Relaxed crystal structures

PdAl2 (I4/mmm), relaxed in r2SCAN:
{"group": "I4/mmm", "cell": {"a": 3.317, "c": 8.13}, "sites": [["Al", "4e", 0, 0, 0.3381], ["Pd", "2a", 0, 0, 0]]}
